Relaxed structures from a DFT study of Ti substituting for Al at the Σ5 (310)[001] symmetric tilt grain boundary in L12 Al3Sc

They can include metastable forms and reference structures, such as a clean host or a free molecule. Learned potentials proposed many of the starting structures, and made any amorphous part.

A periodic cell (Al131Sc44Ti), relaxed in r2SCAN with the first 24 atoms held:
176
Lattice="8.1732 0 0 4.0866 12.923 0 0 0 29.1493" pbc="T T T"
Al 3.065 8.679 0.652
Al 7.152 8.679 0.652
Al 3.065 2.18 0.864
Al 7.152 2.18 0.864
Al 1.022 0.281 1.239
Al 5.108 0.281 1.239
Al 5.108 6.674 1.205
Al 9.195 6.674 1.205
Al 3.065 4.714 1.862
Al 7.152 4.714 1.862
Sc 7.152 11.267 1.947
Sc 11.238 11.267 1.947
Al 3.065 8.885 27.265
Al 7.152 8.885 27.265
Al 3.065 2.257 27.366
Al 7.152 2.257 27.366
Sc 5.108 10.694 28.375
Sc 9.195 10.694 28.375
Al 7.152 12.734 28.604
Al 11.238 12.734 28.604
Sc 5.108 3.984 28.725
Sc 9.195 3.984 28.725
Al 3.065 6.12 28.768
Al 7.152 6.12 28.768
Al 5.108 9.312 2.43
Al 9.195 9.311 2.431
Al 1.022 2.92 2.503
Al 5.109 2.918 2.503
Sc 3.065 7.357 3.215
Sc 7.152 7.357 3.215
Al 3.067 0.921 3.256
Al 7.151 0.921 3.256
Al 9.194 11.909 3.85
Al 5.108 5.428 3.85
Al 9.195 5.429 3.85
Al 5.107 11.908 3.851
Sc 3.065 3.518 4.536
Sc 7.152 3.518 4.536
Al 7.149 9.949 4.487
Al 11.238 9.948 4.487
Al 5.108 8.014 5.144
Al 9.195 8.015 5.144
Al 1.021 1.564 5.152
Al 5.108 1.564 5.156
Al 3.065 6.08 5.812
Al 7.15 6.08 5.812
Sc 7.15 12.542 5.789
Sc 11.237 12.543 5.789
Al 5.107 10.598 6.435
Al 9.194 10.595 6.434
Al 5.108 4.147 6.47
Al 9.194 4.15 6.469
Al 3.062 2.201 7.108
Al 7.152 2.202 7.108
Sc 3.066 8.655 7.102
Sc 7.148 8.655 7.101
Al 1.02 0.267 7.734
Al 5.106 0.267 7.734
Al 5.107 6.719 7.741
Al 9.194 6.72 7.739
Sc 3.062 4.781 8.419
Sc 7.15 4.782 8.419
Al 7.153 11.243 8.37
Al 11.232 11.243 8.37
Al 5.106 9.292 9.038
Al 9.192 9.288 9.033
Al 1.019 2.842 9.067
Al 5.105 2.841 9.063
Sc 3.069 0.892 9.671
Sc 7.141 0.892 9.67
Al 3.06 7.355 9.736
Al 7.152 7.355 9.736
Al 5.105 11.9 10.3
Al 9.192 11.889 10.343
Al 5.105 5.463 10.36
Al 9.192 5.465 10.358
Sc 7.151 9.948 10.903
Sc 11.234 9.949 10.903
Al 3.064 3.433 11.016
Al 7.148 3.433 11.015
Al 1.019 1.51 11.647
Al 5.107 1.496 11.677
Al 9.192 8.055 11.745
Al 5.106 8.057 11.761
Al 7.142 12.466 12.33
Al 11.243 12.466 12.329
Sc 3.06 6.023 12.362
Sc 7.153 6.024 12.363
Al 5.107 4.039 12.689
Al 9.193 4.039 12.689
Al 5.106 10.663 12.784
Al 9.192 10.621 12.854
Sc 3.061 2.235 13.795
Sc 7.152 2.236 13.796
Al 1.019 0.189 14.04
Al 5.106 0.15 14.069
Sc 3.073 8.917 14.145
Sc 7.141 8.92 14.148
Al 5.108 6.78 14.188
Al 9.194 6.779 14.205
Al 5.109 4.226 15.231
Al 9.196 4.213 15.23
Al 5.104 10.75 15.447
Ti 9.198 10.784 15.553
Al 3.073 6.231 15.777
Al 7.144 6.231 15.778
Al 7.162 12.622 15.83
Al 11.227 12.626 15.833
Al 5.11 8.197 16.441
Al 9.195 8.233 16.435
Sc 1.022 1.637 16.519
Sc 5.107 1.644 16.524
Al 3.058 3.606 17.008
Al 7.157 3.605 17.008
Al 7.147 10.027 17.104
Al 11.242 10.026 17.107
Sc 5.108 5.542 17.798
Sc 9.194 5.59 17.772
Al 5.108 12.014 17.852
Al 9.196 12.015 17.863
Al 3.057 1.026 18.44
Al 7.16 1.029 18.44
Al 3.07 7.502 18.412
Al 7.146 7.501 18.412
Al 1.022 2.983 19.054
Al 5.11 2.976 19.068
Sc 5.108 9.417 19.101
Sc 9.194 9.416 19.095
Al 3.059 4.917 19.714
Al 7.157 4.917 19.715
Al 7.143 11.365 19.749
Al 11.246 11.366 19.75
Sc 1.023 0.397 20.395
Sc 5.109 0.383 20.371
Al 9.195 6.849 20.386
Al 5.109 6.852 20.382
Al 3.066 2.333 21.012
Al 7.15 2.333 21.012
Al 3.067 8.776 21.043
Al 7.15 8.776 21.044
Sc 5.108 4.28 21.675
Sc 9.195 4.271 21.678
Al 5.109 10.718 21.687
Al 9.195 10.719 21.689
Al 3.064 6.208 22.317
Al 7.153 6.208 22.318
Al 7.153 12.658 22.314
Al 11.238 12.659 22.314
Al 1.021 1.687 22.95
Al 5.109 1.685 22.946
Sc 5.109 8.138 22.999
Sc 9.195 8.141 22.998
Al 3.066 3.636 23.618
Al 7.151 3.636 23.618
Al 7.153 10.077 23.645
Al 11.239 10.077 23.646
Sc 5.109 12.033 24.249
Al 5.109 5.567 24.315
Al 9.195 5.567 24.317
Sc 9.196 12.032 24.254
Al 3.067 1.027 24.881
Al 7.152 1.027 24.881
Al 3.066 7.459 24.94
Al 7.153 7.46 24.939
Sc 1.022 2.967 25.486
Sc 5.108 2.97 25.488
Al 5.108 9.485 25.59
Al 9.195 9.485 25.591
Al 7.151 11.402 26.227
Al 11.238 11.402 26.227
Al 3.064 4.862 26.342
Al 7.152 4.861 26.341
Al 1.022 0.447 26.898
Al 5.108 0.447 26.897
Sc 5.108 6.898 26.942
Sc 9.195 6.9 26.942

A periodic cell (Al131Sc44Ti), relaxed in r2SCAN with the first 24 atoms held:
176
Lattice="8.1732 0 0 4.0866 12.923 0 0 0 29.1493" pbc="T T T"
Al 3.065 8.679 0.652
Al 7.152 8.679 0.652
Al 3.065 2.18 0.864
Al 7.152 2.18 0.864
Al 1.022 0.281 1.239
Al 5.108 0.281 1.239
Al 5.108 6.674 1.205
Al 9.195 6.674 1.205
Al 3.065 4.714 1.862
Al 7.152 4.714 1.862
Sc 7.152 11.267 1.947
Sc 11.238 11.267 1.947
Al 3.065 8.885 27.265
Al 7.152 8.885 27.265
Al 3.065 2.257 27.366
Al 7.152 2.257 27.366
Sc 5.108 10.694 28.375
Sc 9.195 10.694 28.375
Al 7.152 12.734 28.604
Al 11.238 12.734 28.604
Sc 5.108 3.984 28.725
Sc 9.195 3.984 28.725
Al 3.065 6.12 28.768
Al 7.152 6.12 28.768
Al 5.108 9.313 2.432
Al 9.194 9.313 2.432
Al 1.022 2.92 2.504
Al 5.109 2.92 2.503
Sc 3.065 7.36 3.216
Sc 7.152 7.359 3.217
Al 3.065 0.922 3.256
Al 7.152 0.923 3.257
Al 5.108 5.431 3.851
Al 9.195 5.431 3.85
Al 5.107 11.911 3.85
Al 9.194 11.911 3.851
Sc 3.065 3.52 4.538
Sc 7.152 3.519 4.538
Al 7.151 9.952 4.488
Al 11.237 9.953 4.489
Al 5.108 8.019 5.146
Al 9.194 8.02 5.145
Al 1.021 1.567 5.156
Al 5.108 1.567 5.156
Al 3.064 6.085 5.813
Al 7.15 6.085 5.813
Sc 7.15 12.549 5.786
Sc 11.237 12.547 5.79
Al 5.107 10.603 6.436
Al 9.194 10.603 6.436
Al 5.108 4.152 6.47
Al 9.194 4.152 6.47
Al 3.064 2.206 7.109
Al 7.15 2.205 7.116
Sc 3.063 8.661 7.106
Sc 7.15 8.662 7.106
Al 1.017 0.274 7.736
Al 5.109 0.274 7.736
Al 5.107 6.726 7.742
Al 9.193 6.726 7.743
Sc 3.062 4.789 8.42
Sc 7.149 4.792 8.415
Al 7.149 11.252 8.365
Al 11.236 11.253 8.375
Al 5.103 9.298 9.039
Al 9.195 9.298 9.039
Al 1.014 2.847 9.064
Al 5.11 2.847 9.063
Sc 3.062 0.892 9.673
Sc 7.149 0.89 9.707
Al 3.062 7.366 9.741
Al 7.149 7.362 9.736
Al 5.11 11.901 10.31
Al 9.187 11.902 10.311
Al 5.108 5.478 10.358
Al 9.189 5.479 10.358
Sc 7.149 9.957 10.894
Sc 11.236 9.965 10.909
Al 3.062 3.449 11.003
Al 7.149 3.454 11.008
Al 1.034 1.526 11.649
Al 5.092 1.527 11.649
Al 5.107 8.069 11.755
Al 9.191 8.069 11.755
Al 7.149 12.474 12.337
Sc 3.063 6.035 12.369
Sc 7.149 6.033 12.374
Al 11.235 12.459 12.4
Al 5.097 4.048 12.675
Al 9.201 4.048 12.675
Al 5.114 10.655 12.786
Al 9.185 10.654 12.787
Sc 3.063 2.258 13.766
Sc 7.149 2.267 13.778
Al 1.037 0.226 14.029
Al 5.086 0.227 14.028
Sc 7.149 8.971 14.143
Al 5.107 6.838 14.194
Al 9.194 6.837 14.193
Sc 3.063 8.974 14.155
Al 5.098 4.292 15.208
Al 9.206 4.292 15.209
Al 5.105 10.731 15.414
Al 9.195 10.73 15.416
Ti 11.235 12.532 15.684
Al 3.064 6.279 15.781
Al 7.152 6.297 15.786
Al 7.152 12.63 15.824
Sc 1.028 1.692 16.483
Sc 5.1 1.693 16.483
Al 5.114 8.222 16.457
Al 9.192 8.222 16.456
Al 3.064 3.631 17.011
Al 7.151 3.632 16.979
Al 7.15 10.046 17.09
Al 11.237 10.062 17.068
Sc 5.109 5.579 17.793
Sc 9.194 5.578 17.793
Al 5.025 12.014 17.777
Al 9.277 12.015 17.776
Al 7.151 0.991 18.348
Al 3.064 0.993 18.402
Al 3.065 7.52 18.417
Al 7.152 7.5 18.426
Al 1.006 2.968 19.05
Al 5.125 2.969 19.05
Sc 5.12 9.402 19.136
Sc 9.183 9.404 19.135
Al 3.065 4.909 19.715
Al 7.152 4.909 19.719
Al 7.151 11.367 19.704
Al 11.238 11.353 19.731
Sc 1.026 0.373 20.36
Sc 5.105 0.372 20.36
Al 5.105 6.84 20.394
Al 9.199 6.84 20.393
Al 3.064 2.322 20.992
Al 7.152 2.318 20.993
Al 3.065 8.776 21.054
Al 7.152 8.766 21.055
Sc 5.108 4.258 21.673
Sc 9.195 4.259 21.674
Al 5.111 10.717 21.689
Al 9.193 10.718 21.69
Al 3.065 6.198 22.318
Al 7.152 6.197 22.317
Al 11.239 12.648 22.304
Al 7.152 12.656 22.305
Al 1.024 1.675 22.938
Al 5.105 1.675 22.939
Sc 5.109 8.134 23.002
Sc 9.196 8.134 23.002
Al 3.066 3.623 23.612
Al 7.152 3.624 23.612
Al 7.153 10.076 23.644
Al 11.239 10.076 23.642
Al 5.11 5.559 24.316
Al 9.194 5.559 24.316
Sc 5.109 12.03 24.251
Sc 9.195 12.03 24.252
Al 3.066 1.023 24.876
Al 7.153 1.023 24.874
Al 3.067 7.453 24.94
Al 7.153 7.454 24.941
Sc 1.022 2.962 25.484
Sc 5.108 2.962 25.484
Al 5.108 9.483 25.591
Al 9.195 9.483 25.591
Al 7.151 11.401 26.227
Al 11.238 11.401 26.226
Al 3.065 4.858 26.339
Al 7.152 4.859 26.339
Al 1.022 0.445 26.896
Al 5.107 0.446 26.896
Sc 5.108 6.897 26.942
Sc 9.195 6.897 26.942

A periodic cell (Al131Sc44Ti), relaxed in r2SCAN with the first 24 atoms held:
176
Lattice="8.1732 0 0 4.0866 12.923 0 0 0 29.1493" pbc="T T T"
Al 3.065 8.679 0.652
Al 7.152 8.679 0.652
Al 3.065 2.18 0.864
Al 7.152 2.18 0.864
Al 1.022 0.281 1.239
Al 5.108 0.281 1.239
Al 5.108 6.674 1.205
Al 9.195 6.674 1.205
Al 3.065 4.714 1.862
Al 7.152 4.714 1.862
Sc 7.152 11.267 1.947
Sc 11.238 11.267 1.947
Al 3.065 8.885 27.265
Al 7.152 8.885 27.265
Al 3.065 2.257 27.366
Al 7.152 2.257 27.366
Sc 5.108 10.694 28.375
Sc 9.195 10.694 28.375
Al 7.152 12.734 28.604
Al 11.238 12.734 28.604
Sc 5.108 3.984 28.725
Sc 9.195 3.984 28.725
Al 3.065 6.12 28.768
Al 7.152 6.12 28.768
Al 5.108 9.311 2.432
Al 9.195 9.31 2.432
Al 1.022 2.918 2.504
Al 5.109 2.918 2.503
Sc 3.065 7.355 3.216
Sc 7.152 7.355 3.216
Al 3.066 0.92 3.255
Al 7.153 0.919 3.255
Al 5.108 5.427 3.852
Al 9.195 5.427 3.851
Al 5.107 11.906 3.85
Al 9.195 11.906 3.85
Sc 3.066 3.514 4.538
Sc 7.152 3.515 4.537
Al 7.151 9.945 4.487
Al 11.238 9.946 4.489
Al 5.108 8.01 5.146
Al 9.195 8.011 5.146
Al 1.021 1.562 5.154
Al 5.109 1.562 5.154
Al 3.065 6.076 5.815
Al 7.151 6.077 5.814
Sc 7.151 12.541 5.787
Sc 11.237 12.54 5.788
Al 5.108 10.593 6.435
Al 9.195 10.593 6.435
Al 5.108 4.145 6.471
Al 9.194 4.144 6.47
Al 3.064 2.198 7.109
Al 7.151 2.197 7.111
Sc 3.063 8.649 7.107
Sc 7.151 8.65 7.105
Al 1.018 0.262 7.732
Al 5.109 0.262 7.733
Al 5.108 6.714 7.744
Al 9.193 6.713 7.745
Sc 3.063 4.775 8.421
Sc 7.15 4.776 8.42
Al 7.149 11.239 8.363
Al 11.237 11.237 8.37
Al 5.104 9.283 9.04
Al 9.195 9.283 9.04
Al 1.018 2.837 9.068
Al 5.108 2.837 9.068
Sc 3.063 0.888 9.668
Sc 7.15 0.88 9.682
Al 3.063 7.348 9.747
Al 7.15 7.346 9.739
Al 5.106 11.89 10.303
Al 9.192 11.89 10.304
Al 5.105 5.456 10.366
Al 9.192 5.456 10.366
Sc 7.149 9.946 10.894
Sc 11.236 9.945 10.914
Al 3.064 3.431 11.017
Al 7.15 3.425 11.02
Al 1.022 1.501 11.658
Al 5.106 1.502 11.657
Al 5.114 8.05 11.764
Al 9.185 8.05 11.764
Al 7.15 12.479 12.296
Al 11.236 12.452 12.341
Sc 3.064 6.019 12.375
Sc 7.15 6.01 12.37
Al 5.108 4.024 12.69
Al 9.195 4.025 12.69
Al 5.13 10.654 12.789
Al 9.169 10.654 12.789
Sc 3.064 2.236 13.795
Sc 7.151 2.201 13.811
Al 1.046 0.176 14.043
Al 5.082 0.178 14.042
Sc 7.151 8.93 14.117
Al 5.116 6.805 14.209
Al 9.186 6.804 14.209
Sc 3.064 8.951 14.176
Al 5.13 4.247 15.221
Al 9.178 4.247 15.222
Al 5.057 10.714 15.433
Al 9.243 10.716 15.432
Al 3.065 6.259 15.798
Al 7.152 6.281 15.803
Al 11.239 12.594 15.829
Al 7.153 12.618 15.861
Sc 1.03 1.678 16.514
Sc 5.102 1.678 16.513
Al 5.048 8.229 16.456
Al 9.258 8.227 16.458
Al 3.067 3.621 16.99
Al 7.152 3.612 17.016
Al 7.152 10.01 17.064
Ti 11.237 10.077 17.119
Sc 5.115 5.555 17.791
Sc 9.19 5.554 17.791
Al 5.065 11.982 17.814
Al 9.239 11.98 17.815
Al 3.065 1.018 18.42
Al 7.152 1.021 18.419
Al 3.066 7.538 18.396
Al 7.153 7.491 18.389
Al 1.023 2.981 19.063
Al 5.111 2.982 19.063
Sc 5.14 9.401 19.137
Sc 9.164 9.402 19.138
Al 3.066 4.92 19.72
Al 7.152 4.914 19.722
Al 11.238 11.349 19.696
Al 7.151 11.392 19.712
Sc 1.028 0.403 20.368
Sc 5.104 0.402 20.368
Al 5.101 6.841 20.386
Al 9.205 6.841 20.387
Al 3.065 2.339 21.013
Al 7.152 2.338 21.007
Al 3.066 8.773 21.05
Al 7.153 8.778 21.056
Sc 5.108 4.278 21.683
Sc 9.197 4.277 21.684
Al 5.098 10.735 21.682
Al 9.207 10.734 21.683
Al 3.066 6.207 22.326
Al 7.153 6.21 22.323
Al 7.153 12.667 22.306
Al 11.239 12.665 22.299
Al 1.026 1.69 22.945
Al 5.105 1.69 22.946
Sc 5.108 8.144 22.996
Sc 9.197 8.144 22.997
Al 3.066 3.638 23.623
Al 7.152 3.635 23.619
Al 7.153 10.082 23.645
Al 11.24 10.083 23.642
Sc 5.107 12.037 24.245
Sc 9.198 12.037 24.245
Al 5.111 5.57 24.319
Al 9.193 5.57 24.32
Al 3.067 1.031 24.876
Al 7.152 1.031 24.875
Al 3.067 7.461 24.94
Al 7.153 7.462 24.941
Sc 1.021 2.969 25.49
Sc 5.109 2.97 25.49
Al 5.11 9.489 25.588
Al 9.194 9.489 25.588
Al 7.151 11.405 26.226
Al 11.238 11.403 26.224
Al 3.065 4.862 26.343
Al 7.152 4.865 26.34
Al 1.02 0.447 26.895
Al 5.109 0.447 26.896
Sc 5.107 6.902 26.943
Sc 9.196 6.902 26.944

A periodic cell (Al131Sc44Ti), relaxed in r2SCAN with the first 24 atoms held:
176
Lattice="8.1732 0 0 4.0866 12.923 0 0 0 29.1493" pbc="T T T"
Al 3.065 8.679 0.652
Al 7.152 8.679 0.652
Al 3.065 2.18 0.864
Al 7.152 2.18 0.864
Al 1.022 0.281 1.239
Al 5.108 0.281 1.239
Al 5.108 6.674 1.205
Al 9.195 6.674 1.205
Al 3.065 4.714 1.862
Al 7.152 4.714 1.862
Sc 7.152 11.267 1.947
Sc 11.238 11.267 1.947
Al 3.065 8.885 27.265
Al 7.152 8.885 27.265
Al 3.065 2.257 27.366
Al 7.152 2.257 27.366
Sc 5.108 10.694 28.375
Sc 9.195 10.694 28.375
Al 7.152 12.734 28.604
Al 11.238 12.734 28.604
Sc 5.108 3.984 28.725
Sc 9.195 3.984 28.725
Al 3.065 6.12 28.768
Al 7.152 6.12 28.768
Al 5.108 9.311 2.43
Al 9.194 9.311 2.43
Al 1.022 2.919 2.501
Al 5.109 2.917 2.501
Sc 3.064 7.355 3.214
Sc 7.152 7.355 3.214
Al 3.066 0.918 3.254
Al 7.151 0.918 3.254
Al 5.107 5.426 3.848
Al 9.194 5.426 3.848
Al 5.107 11.905 3.849
Al 9.194 11.904 3.849
Sc 3.065 3.513 4.532
Sc 7.152 3.513 4.532
Al 7.15 9.946 4.486
Al 11.238 9.946 4.486
Al 1.021 1.56 5.149
Al 5.108 1.56 5.148
Al 5.108 8.01 5.142
Al 9.194 8.011 5.143
Al 3.063 6.077 5.808
Al 7.151 6.077 5.808
Sc 7.149 12.538 5.786
Sc 11.237 12.538 5.786
Al 5.107 10.591 6.433
Al 9.194 10.591 6.431
Al 5.108 4.142 6.463
Al 9.194 4.144 6.462
Al 3.065 2.196 7.103
Al 7.149 2.196 7.103
Sc 3.063 8.649 7.101
Sc 7.15 8.65 7.101
Al 1.02 0.26 7.728
Al 5.106 0.263 7.727
Al 5.107 6.712 7.737
Al 9.194 6.711 7.737
Sc 3.064 4.774 8.411
Sc 7.147 4.774 8.41
Al 7.151 11.236 8.366
Al 11.235 11.236 8.366
Al 5.106 9.281 9.037
Al 9.193 9.282 9.038
Al 1.018 2.838 9.057
Al 5.105 2.835 9.06
Sc 3.062 0.884 9.666
Sc 7.149 0.884 9.665
Al 3.062 7.346 9.732
Al 7.149 7.346 9.731
Al 5.105 5.444 10.35
Al 9.192 5.448 10.343
Al 5.106 11.889 10.299
Al 9.192 11.889 10.3
Sc 7.148 9.941 10.907
Sc 11.237 9.942 10.906
Al 3.064 3.425 11.006
Al 7.148 3.425 11.006
Al 1.02 1.508 11.643
Al 5.107 1.497 11.645
Al 9.192 8.036 11.744
Al 5.106 8.041 11.756
Sc 3.07 6.006 12.337
Sc 7.144 6.008 12.335
Al 7.146 12.468 12.307
Al 11.24 12.468 12.307
Al 5.107 4.014 12.69
Al 9.193 4.038 12.687
Al 9.193 10.647 12.768
Al 5.106 10.653 12.786
Sc 3.064 2.204 13.789
Sc 7.149 2.203 13.79
Al 5.107 0.141 14.039
Al 1.02 0.179 14.025
Al 5.108 6.767 14.207
Al 9.194 6.841 14.175
Sc 3.063 8.921 14.166
Sc 7.153 8.922 14.167
Al 5.109 4.241 15.236
Al 9.2 4.245 15.221
Al 5.107 10.746 15.445
Al 9.192 10.716 15.434
Al 3.033 6.304 15.809
Al 7.186 6.302 15.806
Al 7.14 12.643 15.822
Al 11.251 12.644 15.822
Sc 1.024 1.664 16.518
Sc 5.109 1.659 16.516
Al 5.11 8.201 16.465
Ti 9.193 8.235 16.476
Al 3.07 3.623 16.995
Al 7.149 3.621 16.993
Al 7.166 10.009 17.095
Al 11.22 10.01 17.095
Sc 9.195 5.534 17.81
Sc 5.109 5.559 17.803
Al 5.111 12.007 17.843
Al 9.195 12.003 17.837
Al 3.063 1.028 18.429
Al 7.156 1.027 18.429
Al 3.031 7.51 18.409
Al 7.185 7.51 18.41
Al 1.024 2.972 19.07
Al 5.109 2.978 19.065
Sc 5.108 9.417 19.137
Sc 9.194 9.437 19.169
Al 3.069 4.921 19.727
Al 7.148 4.921 19.727
Al 7.141 11.37 19.734
Al 11.249 11.37 19.734
Sc 1.023 0.388 20.37
Sc 5.11 0.385 20.366
Al 5.109 6.849 20.389
Al 9.196 6.845 20.403
Al 3.065 2.33 21.013
Al 7.152 2.331 21.013
Al 3.071 8.771 21.049
Al 7.146 8.773 21.049
Sc 5.109 4.276 21.681
Sc 9.195 4.272 21.688
Al 5.109 10.727 21.69
Al 9.195 10.73 21.702
Al 3.067 6.204 22.33
Al 7.15 6.204 22.331
Al 7.154 12.664 22.315
Al 11.238 12.664 22.314
Al 1.022 1.684 22.949
Al 5.109 1.685 22.948
Sc 5.109 8.142 22.997
Sc 9.195 8.143 23.003
Al 3.067 3.634 23.62
Al 7.15 3.633 23.62
Al 7.154 10.082 23.65
Al 11.238 10.082 23.649
Al 5.109 5.567 24.321
Al 9.195 5.567 24.323
Sc 5.109 12.035 24.253
Sc 9.196 12.036 24.257
Al 3.066 1.028 24.878
Al 7.153 1.028 24.878
Al 3.068 7.46 24.941
Al 7.153 7.46 24.94
Sc 1.022 2.967 25.487
Sc 5.109 2.967 25.489
Al 5.108 9.487 25.592
Al 9.195 9.487 25.594
Al 7.151 11.403 26.228
Al 11.239 11.403 26.228
Al 3.066 4.862 26.343
Al 7.152 4.862 26.342
Al 1.021 0.448 26.899
Al 5.108 0.449 26.899
Sc 5.108 6.901 26.947
Sc 9.195 6.901 26.942

A periodic cell (Al131Sc44Ti), relaxed in r2SCAN with the first 24 atoms held:
176
Lattice="8.1732 0 0 4.0866 12.923 0 0 0 29.1493" pbc="T T T"
Al 3.065 8.679 0.652
Al 7.152 8.679 0.652
Al 3.065 2.18 0.864
Al 7.152 2.18 0.864
Al 1.022 0.281 1.239
Al 5.108 0.281 1.239
Al 5.108 6.674 1.205
Al 9.195 6.674 1.205
Al 3.065 4.714 1.862
Al 7.152 4.714 1.862
Sc 7.152 11.267 1.947
Sc 11.238 11.267 1.947
Al 3.065 8.885 27.265
Al 7.152 8.885 27.265
Al 3.065 2.257 27.366
Al 7.152 2.257 27.366
Sc 5.108 10.694 28.375
Sc 9.195 10.694 28.375
Al 7.152 12.734 28.604
Al 11.238 12.734 28.604
Sc 5.108 3.984 28.725
Sc 9.195 3.984 28.725
Al 3.065 6.12 28.768
Al 7.152 6.12 28.768
Al 5.108 9.313 2.43
Al 9.194 9.313 2.431
Al 1.022 2.92 2.502
Al 5.108 2.92 2.502
Sc 3.065 7.36 3.215
Sc 7.152 7.36 3.215
Al 3.066 0.923 3.254
Al 7.152 0.922 3.254
Al 5.108 5.431 3.849
Al 9.195 5.431 3.849
Al 5.108 11.912 3.849
Al 9.194 11.913 3.849
Sc 3.066 3.52 4.536
Sc 7.152 3.52 4.535
Al 7.151 9.954 4.487
Al 11.237 9.953 4.487
Al 5.108 8.019 5.144
Al 9.195 8.019 5.144
Al 1.022 1.569 5.152
Al 5.108 1.569 5.152
Al 3.064 6.086 5.81
Al 7.151 6.086 5.811
Sc 11.237 12.549 5.786
Sc 7.151 12.55 5.786
Al 5.108 10.605 6.434
Al 9.194 10.605 6.434
Al 5.108 4.154 6.467
Al 9.194 4.153 6.467
Al 3.064 2.208 7.111
Al 7.151 2.207 7.108
Sc 3.063 8.664 7.099
Sc 7.151 8.664 7.102
Al 1.021 0.276 7.733
Al 5.106 0.276 7.733
Al 5.106 6.726 7.734
Al 9.194 6.726 7.734
Sc 3.063 4.79 8.421
Sc 7.149 4.788 8.416
Al 7.151 11.258 8.365
Al 11.236 11.253 8.368
Al 5.104 9.305 9.034
Al 9.196 9.304 9.035
Al 1.019 2.85 9.068
Al 5.107 2.851 9.067
Sc 3.063 0.902 9.68
Sc 7.15 0.898 9.675
Al 3.064 7.368 9.72
Al 7.15 7.372 9.73
Al 5.11 5.468 10.347
Al 9.188 5.468 10.346
Al 5.105 11.907 10.305
Al 9.195 11.908 10.304
Sc 7.15 9.974 10.895
Sc 11.237 9.957 10.911
Al 3.063 3.447 11.024
Al 7.15 3.443 11.015
Al 1.02 1.53 11.661
Al 5.109 1.531 11.661
Al 5.122 8.071 11.745
Al 9.178 8.072 11.745
Sc 3.063 6.048 12.315
Sc 7.151 6.048 12.334
Al 7.15 12.482 12.325
Al 11.237 12.48 12.322
Al 5.118 4.065 12.702
Al 9.182 4.064 12.701
Al 5.107 10.662 12.793
Al 9.192 10.662 12.793
Sc 3.064 2.245 13.813
Sc 7.15 2.248 13.821
Al 1.019 0.177 14.037
Al 5.109 0.177 14.037
Sc 3.064 8.877 14.148
Sc 7.151 8.919 14.119
Al 5.09 6.746 14.157
Al 9.213 6.746 14.157
Al 5.09 4.244 15.255
Al 9.216 4.242 15.254
Al 5.102 10.703 15.451
Al 9.198 10.703 15.45
Ti 3.064 6.197 15.793
Al 7.152 6.249 15.759
Al 7.152 12.616 15.81
Al 11.239 12.639 15.826
Al 5.071 8.137 16.43
Al 9.234 8.136 16.431
Sc 1.019 1.629 16.531
Sc 5.113 1.627 16.532
Al 3.065 3.626 17.037
Al 7.152 3.58 16.967
Al 7.15 9.95 17.064
Al 11.237 9.977 17.087
Sc 5.146 5.542 17.82
Sc 9.158 5.542 17.82
Al 5.111 11.994 17.831
Al 9.193 11.993 17.832
Al 3.065 1.006 18.433
Al 7.152 1.006 18.431
Al 3.064 7.455 18.381
Al 7.151 7.507 18.41
Al 1.028 2.957 19.072
Al 5.104 2.957 19.072
Sc 5.11 9.412 19.114
Sc 9.193 9.412 19.114
Al 3.065 4.899 19.739
Al 7.151 4.901 19.744
Al 7.151 11.352 19.736
Al 11.238 11.355 19.733
Sc 1.022 0.374 20.366
Sc 5.11 0.374 20.366
Al 5.098 6.844 20.391
Al 9.205 6.844 20.392
Al 3.065 2.32 21.018
Al 7.152 2.322 21.02
Al 3.065 8.772 21.04
Al 7.151 8.774 21.044
Sc 5.108 4.266 21.691
Sc 9.196 4.266 21.691
Al 5.112 10.717 21.686
Al 9.192 10.717 21.686
Al 3.065 6.2 22.33
Al 7.152 6.201 22.326
Al 7.153 12.652 22.311
Al 11.239 12.65 22.311
Al 1.02 1.677 22.948
Al 5.111 1.677 22.948
Sc 5.107 8.137 22.994
Sc 9.197 8.137 22.994
Al 3.066 3.629 23.624
Al 7.152 3.629 23.626
Al 7.153 10.076 23.642
Al 11.239 10.077 23.641
Al 5.11 5.564 24.321
Al 9.193 5.564 24.321
Sc 5.109 12.03 24.252
Sc 9.196 12.029 24.252
Al 3.066 1.022 24.881
Al 7.153 1.023 24.88
Al 3.067 7.455 24.94
Al 7.153 7.458 24.941
Sc 1.023 2.965 25.488
Sc 5.108 2.965 25.488
Al 5.107 9.483 25.589
Al 9.196 9.483 25.59
Al 7.151 11.401 26.227
Al 11.237 11.402 26.227
Al 3.065 4.859 26.344
Al 7.152 4.86 26.341
Al 1.022 0.445 26.898
Al 5.108 0.445 26.898
Sc 5.108 6.899 26.945
Sc 9.195 6.899 26.944
